Relaxed point defects in Mo3S4Zn (P1)

Each is one defect in a periodic cell, named by the atoms that it adds and removes. Nearby atoms may have rearranged, and its site needn't be the most stable one. Unless it was free, the lattice is the bulk crystal's, which may come from another functional.

One interstitial H atom (HMo18S24Zn6, charge -1), loosely relaxed in r2SCAN:
49
Lattice="-0.0275 -7.3347 6.4989 -7.2596 6.6272 0.0684 -5.2125 -5.895 -6.5256" pbc="T T T"
S -7.372 -3.429 -5.691
Mo -9.564 -2.43 -4.977
S -8.398 -0.345 -4.568
S -11.668 -1.389 -3.952
Mo -8.609 -4.643 -3.909
Mo -9.304 1.952 -3.828
Mo -7.394 -2.299 -3.495
Mo -10.882 -3.572 -3.013
Mo -4.306 -3.595 -3.006
Mo -9.642 -1.246 -2.604
S -6.653 -4.508 -2.437
S -7.359 2.159 -2.394
S -9.923 -5.559 -1.891
S -3.262 -5.586 -1.872
Mo -8.707 -3.491 -1.529
Mo -2.131 -3.455 -1.533
S -7.103 -7.672 -1.439
S -7.512 -1.17 -1.301
Zn -5.364 -6.075 -0.867
Zn -12.092 -5.785 -0.855
S -4.309 -2.408 -0.869
Zn -6.125 0.764 -0.896
S -10.819 -2.484 -0.847
H -4.97 -7.372 0.102
Zn -6.448 -2.613 0.248
Zn -5.798 -8.806 0.265
Zn -7.112 4.108 0.34
S -8.129 -4.24 0.849
S -1.539 -4.2 0.819
S -4.865 -5.246 1.347
S -5.474 1.273 1.295
S -11.406 -5.383 1.35
Mo -3.73 -3.139 1.511
Mo -10.3 -3.186 1.566
S -2.571 -1.034 1.868
S -9.173 -1.057 1.952
S -5.095 -8.793 2.538
S -5.844 -2.099 2.462
Mo -2.785 -5.337 2.622
Mo -8.134 -2.996 3.023
Mo -1.577 -2.955 2.982
Mo -5.037 -4.238 3.514
Mo -3.852 -1.903 3.821
Mo -3.113 -8.57 3.858
S -0.817 -5.143 4.05
S -3.985 -6.253 4.645
Mo -2.855 -4.108 4.988
S -8.227 -1.851 5.211
S -5.035 -3.063 5.673

One interstitial H atom (HMo18S24Zn6, atomic moments summing to 0.8 μB), loosely relaxed in r2SCAN:
49
Lattice="-0.0275 -7.3347 6.4989 -7.2596 6.6272 0.0684 -5.2125 -5.895 -6.5256" pbc="T T T"
S -7.495 -3.512 -5.674
Mo -9.644 -2.432 -4.963
S -8.459 -0.344 -4.592
S -11.713 -1.346 -3.976
Mo -9.318 1.952 -3.862
Mo -8.705 -4.623 -3.845
Mo -7.463 -2.297 -3.49
Mo -4.345 -3.561 -3.056
Mo -10.968 -3.489 -2.947
Mo -9.684 -1.201 -2.618
S -6.74 -4.438 -2.426
S -7.395 2.145 -2.386
S -9.954 -5.553 -1.879
S -3.337 -5.524 -1.936
Mo -2.175 -3.448 -1.55
S -7.028 -7.7 -1.373
Mo -8.757 -3.485 -1.417
S -7.56 -1.166 -1.304
S -3.858 -8.765 -0.874
Zn -12.127 -5.839 -0.871
S -4.331 -2.393 -0.894
Zn -6.177 0.752 -0.841
Zn -5.028 -6.554 -0.677
H -10.011 -3.95 -0.168
Zn -6.419 -2.613 0.216
Zn -6.014 -9.064 0.307
Zn -7.167 4.088 0.323
S -1.571 -4.204 0.818
S -8.013 -4.271 0.915
S -11.438 -5.384 1.337
S -4.827 -5.365 1.307
S -5.575 1.282 1.369
Mo -10.291 -3.187 1.459
Mo -3.746 -3.171 1.51
S -9.163 -1.064 1.94
S -2.62 -1.048 1.906
S -5.132 -8.751 2.443
S -5.841 -2.13 2.477
Mo -2.781 -5.364 2.635
Mo -8.151 -3.001 3.024
Mo -1.595 -2.971 3.001
Mo -5.058 -4.29 3.511
Mo -3.141 -8.554 3.825
Mo -3.871 -1.928 3.852
S -0.845 -5.147 4.089
S -4.038 -6.277 4.655
Mo -2.889 -4.14 4.998
S -8.278 -1.852 5.209
S -5.08 -3.1 5.66

One interstitial H atom (HMo48S64Zn16, charge +1), relaxed in r2SCAN:
129
Lattice="1.3464 -13.2379 -0.0634 -12.4996 -6.6026 0.0417 2.0745 -5.1874 -13.0928" pbc="T T T"
Zn -3.058 -20.928 -12.887
Zn 2.828 -14.318 -12.889
Zn -3.736 -14.312 -12.843
Zn 2.168 -7.702 -12.847
S -5.399 -16.005 -12.265
S 1.189 -16.019 -12.305
S 0.512 -9.399 -12.272
S -6.073 -9.395 -12.226
S -8.016 -23.791 -11.832
S -8.687 -17.17 -11.798
S -2.101 -17.181 -11.834
S -2.779 -10.562 -11.804
Mo -6.908 -21.587 -11.64
Mo -7.58 -14.971 -11.571
Mo -0.989 -14.983 -11.61
Mo -1.664 -8.366 -11.58
S -5.759 -19.49 -11.214
S -6.443 -12.859 -11.185
S 0.148 -12.874 -11.224
S -0.528 -6.256 -11.192
S -8.989 -20.547 -10.619
S -9.668 -13.926 -10.579
S -3.081 -13.937 -10.618
S -3.757 -7.312 -10.592
Mo -6.621 -17.169 -10.465
Mo -0.033 -17.183 -10.501
Mo -0.711 -10.565 -10.469
Mo -7.289 -10.592 -10.434
Mo -5.418 -14.794 -10.086
Mo 1.169 -14.803 -10.128
Mo -6.056 -8.171 -10.062
Mo 0.492 -8.185 -10.096
H -7.82 -8.852 -9.799
Mo -8.251 -22.716 -9.613
Mo -8.886 -16.087 -9.587
Mo -2.297 -16.097 -9.624
Mo -2.974 -9.479 -9.592
Mo -1.078 -13.755 -9.258
Mo -7.001 -20.336 -9.243
Mo -7.667 -13.747 -9.212
Mo -1.755 -7.136 -9.225
S 1.918 -16.995 -9.052
S -4.671 -16.98 -9.016
S -5.35 -10.367 -8.971
S 1.241 -10.366 -9.023
S -1.263 -18.092 -8.469
S -7.855 -18.088 -8.429
S -8.539 -11.46 -8.394
S -1.939 -11.473 -8.439
Mo -6.712 -15.968 -8.091
Mo -0.125 -15.973 -8.128
Mo -0.802 -9.357 -8.097
Mo -7.383 -9.359 -8.016
S -4.861 -20.274 -7.936
S -5.538 -13.656 -7.898
S 1.054 -13.661 -7.94
S 0.372 -7.046 -7.908
S -8.226 -21.531 -7.468
Zn -10.042 -18.362 -7.465
Zn -3.432 -18.368 -7.504
S -2.306 -14.922 -7.472
Zn -4.1 -11.776 -7.471
S -8.895 -14.916 -7.432
Zn -10.724 -11.761 -7.418
S -2.984 -8.302 -7.441
Zn -4.438 -15.031 -6.306
Zn 2.132 -15.032 -6.334
Zn -5.102 -8.407 -6.266
Zn 1.467 -8.418 -6.311
S -6.101 -16.724 -5.736
S -6.767 -10.109 -5.704
S -0.19 -10.114 -5.744
S -0.863 -3.496 -5.712
S -9.389 -17.886 -5.263
S -2.805 -17.897 -5.299
S -3.478 -11.276 -5.268
S -10.065 -11.269 -5.228
Mo -1.693 -15.698 -5.079
Mo -8.278 -15.689 -5.038
Mo -8.955 -9.071 -5.008
Mo -2.365 -9.078 -5.047
S -7.141 -13.581 -4.651
S -0.554 -13.589 -4.692
S -1.227 -6.97 -4.662
S -7.814 -6.963 -4.624
S -3.782 -14.65 -4.086
S -10.366 -14.643 -4.049
S -11.039 -8.021 -4.016
S -4.457 -8.029 -4.049
Mo -7.323 -17.89 -3.929
Mo -7.998 -11.273 -3.898
Mo -1.41 -11.279 -3.937
Mo -2.083 -4.661 -3.905
Mo -6.119 -15.512 -3.558
Mo -0.206 -8.901 -3.567
Mo -6.793 -8.892 -3.528
Mo -0.88 -2.283 -3.533
Mo -9.585 -16.804 -3.051
Mo -3 -16.811 -3.091
Mo -3.673 -10.191 -3.058
Mo -10.26 -10.183 -3.019
Mo -8.364 -14.46 -2.685
Mo -1.779 -14.469 -2.726
Mo -9.038 -7.843 -2.656
Mo -2.452 -7.85 -2.695
S -5.373 -17.696 -2.483
S -6.047 -11.076 -2.451
S 0.542 -11.084 -2.491
S -0.132 -4.464 -2.46
S -8.55 -18.801 -1.896
S -9.223 -12.18 -1.868
S -2.636 -12.189 -1.907
S -3.31 -5.57 -1.875
Mo -7.409 -16.683 -1.557
Mo -1.5 -10.07 -1.567
Mo -8.086 -10.063 -1.528
Mo -2.172 -3.453 -1.533
S -6.239 -14.367 -1.372
S 0.347 -14.379 -1.409
S -0.323 -7.753 -1.383
S -6.911 -7.752 -1.339
Zn -10.731 -19.098 -0.959
Zn -4.808 -12.475 -0.952
S -9.6 -15.629 -0.898
S -3.005 -15.637 -0.939
Zn -11.402 -12.464 -0.917
S -10.269 -9.01 -0.868
S -3.679 -9.018 -0.907
Zn -5.481 -5.862 -0.923
